Relaxed structures: amorphous Zr64Y36 oxide

A learned potential made each cell by melting and quenching, and DFT then relaxed it at 0 K.

A cell of the glass, with its volume free (O62Y12Zr22), relaxed in r2SCAN+rVV10:
96
Lattice="10.7027 0 0 0 10.7027 0 0 0 10.7027" pbc="T T T"
Zr 8.736 0.857 0.095
Zr 1.249 9.577 0.235
O 6.267 4.764 0.507
O 3.121 5.345 0.572
Zr 3.288 1.274 0.866
O 5.316 7.771 0.975
O 7.619 10.047 0.995
O 10.25 10.268 1.137
O 4.447 3.015 1.176
O 0.715 4.769 1.2
O 7.935 7.196 1.179
O 9.87 2.146 1.29
O 7.136 2.196 1.252
O 8.63 4.626 1.429
O 1.853 2.56 1.672
O 1.626 8.026 1.839
O 4.714 0.369 1.87
O 2.095 10.632 1.945
Y 9.784 8.242 1.981
Zr 2.917 4.26 2.211
Y 3.76 9.083 2.196
Zr 6.882 3.963 2.376
Y 6.66 0.402 2.729
Y 0.304 0.926 2.846
Zr 10.192 4.577 2.805
Zr 6.618 7.442 2.809
O 5.823 5.553 2.94
O 3.447 6.322 3.035
O 5.72 9.153 3.369
O 10.355 6.528 3.459
O 1.463 4.724 3.688
Zr 1.753 7.095 3.737
O 8.349 8.12 3.772
O 8.794 0.536 3.858
O 6.426 2.344 3.91
O 10.368 2.857 3.896
O 3.995 3.781 3.884
O 8.246 4.594 3.907
O 0.234 9.468 3.946
O 2.993 8.708 4.283
O 1.81 1.606 4.56
Zr 4.568 5.655 4.811
Y 8.438 2.51 4.852
O 6.119 7.064 4.865
Zr 9.239 9.591 5.125
O 4.445 0.383 5.174
Zr 4.707 2.389 5.257
Zr 1.225 3.384 5.332
Zr 8.873 6.191 5.291
Y 2.13 10.375 5.445
O 2.566 6.305 5.505
Y 5.333 9.043 5.628
O 5.75 4.238 5.771
O 10.24 4.762 5.768
O 7.33 9.976 5.956
O 9.532 7.822 6.206
O 3.073 3.48 6.335
O 10.637 10.321 6.566
O 8.285 2.232 6.885
O 7.978 5.486 6.93
O 4.698 6.344 6.906
O 0.423 2.514 7.008
O 3.321 9.025 6.957
O 5.211 2.083 7.245
Zr 2.826 7.109 7.366
Y 6.933 0.724 7.599
O 2.496 0.923 7.588
Zr 6.127 5.029 7.642
Y 9.452 3.871 7.815
O 0.987 6.701 8.01
Zr 0.335 0.801 8.233
Zr 3.259 2.83 8.236
Y 10.163 8.326 8.322
O 5.554 9.704 8.42
Zr 3.596 10.23 8.701
O 1.375 9.603 8.839
O 4.697 4.183 9.026
O 7.395 4.001 9.072
O 9.293 10.38 9.071
O 6.251 6.505 9.221
O 9.86 2.173 9.347
O 1.845 3.79 9.3
O 3.349 7.061 9.339
O 8.493 7.447 9.317
O 4.2 1.497 9.65
O 7.037 1.24 9.662
O 9.976 4.909 9.734
Y 1.319 6.075 10.142
Y 6.879 8.664 10.085
O 1.397 1.115 10.184
Zr 5.923 2.833 10.27
Zr 8.136 5.649 10.332
Zr 4.746 6.159 10.545
O 0.109 7.899 10.548
O 3.357 9.787 10.636
Zr 0.466 3.038 10.701

A cell of the glass, with its volume free (O67Y14Zr23), relaxed in r2SCAN+rVV10:
104
Lattice="11.0565 0 0 0 11.0565 0 0 0 11.0565" pbc="T T T"
O 10.05 1.742 0.075
O 5.822 9.128 0.336
Zr 3.194 6.862 0.371
Zr 6.437 5.493 0.564
Y 9.826 6.433 0.839
Y 0.906 0.627 0.993
Zr 5.163 2.45 1.01
Y 1.509 3.902 1.051
O 7.713 7.194 1.078
O 8.257 4.57 1.278
Zr 8.598 0.802 1.358
O 4.986 6.563 1.664
O 3.451 3.224 1.83
O 8.09 9.822 1.823
O 2.454 5.683 2.071
O 6.922 1.614 2.211
O 5.915 4.175 2.212
O 2.604 8.195 2.252
O 10.623 8.05 2.393
O 10.325 0.14 2.535
O 1.003 2.364 2.541
O 9.311 2.509 2.481
O 2.371 11.029 2.505
O 4.64 1.246 2.647
O 10.878 5.392 2.621
Y 6.382 8.141 2.585
Zr 7.659 3.467 3.12
Zr 1.18 6.896 3.098
O 5.362 9.934 3.148
Zr 3.425 9.636 3.332
Zr 2.868 1.881 3.432
Zr 9.434 9.41 3.377
Y 4.354 5.383 3.558
Zr 6.167 0.575 3.99
Zr 10.589 1.814 4.022
O 8.193 0.136 4.146
O 7.871 5.302 4.073
O 7.948 8.302 4.183
O 5.067 7.428 4.357
Zr 9.905 5.14 4.522
O 3.336 3.467 4.669
O 1.417 1.171 4.798
O 6.423 2.604 4.772
O 2.575 6.383 4.758
O 0.083 6.76 4.909
O 8.994 3.239 4.952
O 0.318 3.768 5.039
O 4.313 0.901 5.142
O 10.428 9.464 5.198
O 3.006 9.542 5.309
O 5.16 4.866 5.793
O 6.309 10.213 5.839
O 10.144 1.023 5.874
Y 6.498 7.883 5.953
Zr 4.768 2.795 6.106
Y 2.087 4.581 6.137
Y 7.315 4.478 6.245
Zr 3.009 7.672 6.326
Y 8.55 10.549 6.339
O 9.32 5.62 6.503
Zr 10.458 7.802 6.49
Y 0.944 10.822 6.459
O 8.531 8.256 6.93
Zr 4.483 10.589 6.853
Y 10.327 2.931 6.994
O 1.304 8.477 7.033
O 4.632 8.413 7.312
O 6.736 6.181 7.535
O 4.773 1.382 7.602
O 3.397 3.487 7.57
O 2.681 6.196 7.7
O 6.271 3.267 7.789
O 0.772 4.199 7.846
O 10.351 9.988 7.933
O 2.704 10.792 7.866
O 8.083 0.662 8.09
O 0.511 1.406 8.118
O 10.729 6.893 8.364
Y 4.799 5.031 8.62
Zr 8.418 6.841 8.605
O 5.604 10.5 8.713
O 9.18 2.854 8.766
Y 2.745 1.72 8.934
Zr 6.381 1.451 8.997
Zr 9.97 0.581 9.202
O 7.054 8.201 9.221
Zr 1.022 5.52 9.263
Y 0.773 8.744 9.445
Zr 5.027 8.769 9.61
O 8.072 5.37 9.951
O 4.951 6.689 10.133
O 3.052 8.553 10.202
O 4.703 1.52 10.327
O 2.711 5.114 10.337
O 9.471 7.942 10.253
O 0.246 10.524 10.391
Zr 8.974 3.486 10.607
O 5.429 4.126 10.59
O 8.476 10.855 10.559
O 10.801 4.644 10.687
O 1.833 2.138 10.82
O 7.334 2.184 10.822
O 1.026 7.016 10.908
Zr 7.867 8.995 10.931

A cell of the glass, with its volume free (O64Y12Zr23), relaxed in r2SCAN+rVV10:
99
Lattice="10.7572 0 0 0 10.7572 0 0 0 10.7572" pbc="T T T"
O 0.875 7.94 0.122
Zr 9.685 5.039 0.337
O 3.61 2.25 0.452
O 2.389 5.697 0.598
O 6.985 8.127 0.744
O 0.579 1.08 0.765
O 8.662 0.357 1.049
O 5.537 3.839 1.013
O 7.727 5.306 1.015
O 9.097 3.181 1.127
O 0.598 4.035 1.323
Y 10.506 9.741 1.271
Zr 4.214 5.415 1.515
O 9.944 6.451 1.764
Zr 1.212 6.892 1.902
Y 4.735 8.685 1.903
O 3.332 10.468 1.971
O 6.428 1.489 2.079
Zr 7.35 3.513 2.279
Zr 0.124 2.296 2.378
O 5.71 6.317 2.541
O 3.211 7.109 2.501
Y 4.364 2.12 2.645
Y 7.916 7.147 2.689
O 8.952 9.156 2.777
Zr 7.815 0.231 2.925
O 3.63 4.278 3.029
O 0.981 8.685 2.951
O 6.23 9.689 3.173
O 2.045 2.089 3.26
O 8.653 2.116 3.333
O 10.7 0.5 3.629
O 8.187 4.967 3.658
O 5.996 3.442 3.82
O 1.038 5.902 3.772
Y 2.302 10.614 3.973
O 10.625 3.443 4.16
O 3.904 8.911 4.32
Zr 5.691 5.327 4.407
O 4.247 0.807 4.674
Y 2.134 3.87 4.715
Zr 10.004 5.359 4.735
O 6.662 7.117 4.696
Y 2.578 7.246 4.731
Y 10.147 9.207 4.727
O 9.229 7.215 4.867
O 8.174 10.727 4.929
Zr 5.487 9.867 5.09
Zr 9.585 1.789 5.156
O 3.894 5.616 5.299
O 1.441 8.87 5.664
O 0.867 5.221 6.226
O 10.161 0.114 6.254
O 3.347 3.167 6.364
O 6.46 5.184 6.409
O 6.797 8.937 6.374
O 6.098 0.613 6.472
O 0.174 2.661 6.524
Zr 7.645 7.128 6.462
O 2.199 0.49 6.644
O 8.188 2.174 6.593
O 9.04 5.079 6.685
Zr 4.237 1.413 6.871
O 4.268 9.694 7.113
Zr 7.958 10.635 7.087
Y 4.377 4.936 7.387
O 9.127 8.421 7.362
Zr 2.28 9.245 7.519
Zr 7.459 3.775 7.595
Zr 0.502 1.006 7.745
O 5.558 2.89 7.74
Zr 10.714 4.318 7.797
O 3.712 7.131 7.77
O 1.13 7.622 8.186
O 6.512 7.138 8.366
O 9.322 0.547 8.523
Zr 5.11 8.653 8.661
O 6.89 9.836 8.71
O 3.996 1.256 8.918
O 8.979 3.769 9.016
O 1.279 10.343 8.97
O 0.585 2.604 9.074
O 3.16 4.739 9.121
Zr 10.06 7.915 9.107
O 6.308 4.53 9.285
O 0.49 5.356 9.515
Zr 2.487 6.758 9.511
O 3.202 8.797 9.508
O 8.816 6.457 9.7
Zr 5.359 2.642 9.901
O 6.973 1.548 10.021
Y 9.29 1.833 10.192
Zr 6.749 6.325 10.263
O 9.212 9.208 10.301
Y 1.962 3.545 10.482
Y 2.994 0.101 10.571
O 4.732 6.806 10.594
Zr 7.247 10.056 10.618
O 5.177 9.832 10.661

A cell of the glass, with its volume free (O64Y12Zr23), relaxed in r2SCAN+rVV10:
99
Lattice="10.973 0 0 0 10.973 0 0 0 10.973" pbc="T T T"
O 8.834 0.612 0.426
O 4.003 0.711 0.437
Y 0.231 1.509 0.447
O 4.142 3.768 0.361
O 6.286 8.968 0.474
O 7.049 3 0.694
O 3.539 8.794 0.796
Zr 5.825 4.742 0.864
O 0.884 7.78 1.184
O 9.238 5.905 1.262
O 4.08 6.092 1.408
O 1.078 10.509 1.394
O 6.752 6.537 1.466
Y 8.164 9.654 1.471
O 9.934 2.92 1.697
Zr 5.034 7.902 1.947
Zr 8.165 2.023 2.025
O 1.736 4.86 2.006
Y 3.404 0.876 2.639
O 9.671 8.365 2.561
O 1.185 1.95 2.792
O 7.735 0.223 2.929
O 5.492 4.44 2.885
Zr 8.413 6.765 2.861
Zr 0.624 9.139 2.871
Zr 0.312 3.822 2.96
O 6.995 8.489 3.102
O 4.579 9.614 3.146
Zr 3.481 5.024 3.236
O 5.427 1.138 3.613
O 3.581 2.951 3.57
O 7.614 3.049 3.626
O 9.929 5.316 3.745
O 4.356 6.994 3.822
O 2.078 10.587 3.931
O 10.426 10.457 4.002
Zr 6.295 10.254 4.121
O 1.526 7.911 4.16
Zr 5.532 2.98 4.409
O 7.516 5.81 4.475
Zr 0.665 1.089 4.649
O 10.351 2.833 4.619
O 1.707 4.71 4.59
Y 3.426 8.864 4.992
Zr 8.71 4.088 5.065
Y 0.405 6.347 5.112
O 4.413 4.822 5.251
Zr 5.785 6.409 5.29
O 9.522 7.813 5.367
Zr 9.568 9.896 5.732
O 4.966 10.57 5.731
O 5.878 8.341 5.754
O 7.65 10.386 5.751
O 2.022 1.697 5.985
O 6.953 3.531 5.968
O 10.492 0.629 6.384
O 4.655 2.451 6.389
Y 2.713 3.782 6.456
O 9.494 5.196 6.634
O 2.343 9.951 6.675
Zr 3.698 0.618 6.906
O 3.305 7.391 6.852
O 6.047 5.897 7.239
O 0.567 6.761 7.233
Zr 9.513 7.183 7.361
O 10.551 9.144 7.386
Zr 6.427 9.724 7.381
O 0.667 3.673 7.607
Zr 5.968 3.84 7.742
Zr 1.726 8.382 7.895
O 8.047 8.441 8.001
Y 0.69 1.518 8.08
O 3.912 4.515 8.231
O 5.039 10.909 8.3
O 2.844 1.681 8.419
Zr 4.341 6.546 8.443
O 7.936 3.743 8.497
O 7.742 10.97 8.597
Zr 10.056 4.309 8.675
O 5.535 8.297 8.789
O 5.65 2.478 9.226
O 9.135 6.251 9.195
O 2.787 9.547 9.245
Y 9.575 9.927 9.273
O 10.036 2.404 9.461
O 2.714 6.867 9.519
O 0.375 8.267 9.61
Y 7.775 1.92 9.694
O 0.461 0.005 9.788
O 5.751 5.686 9.96
Y 7.199 7.33 9.953
Zr 3.775 2.213 10.133
O 0.251 5.167 10.203
Y 4.724 9.885 10.235
O 1.837 2.761 10.647
O 8.974 8.465 10.776
Y 2.385 5.08 10.893
Zr 1.69 9.233 10.884
Zr 10.395 6.853 10.963
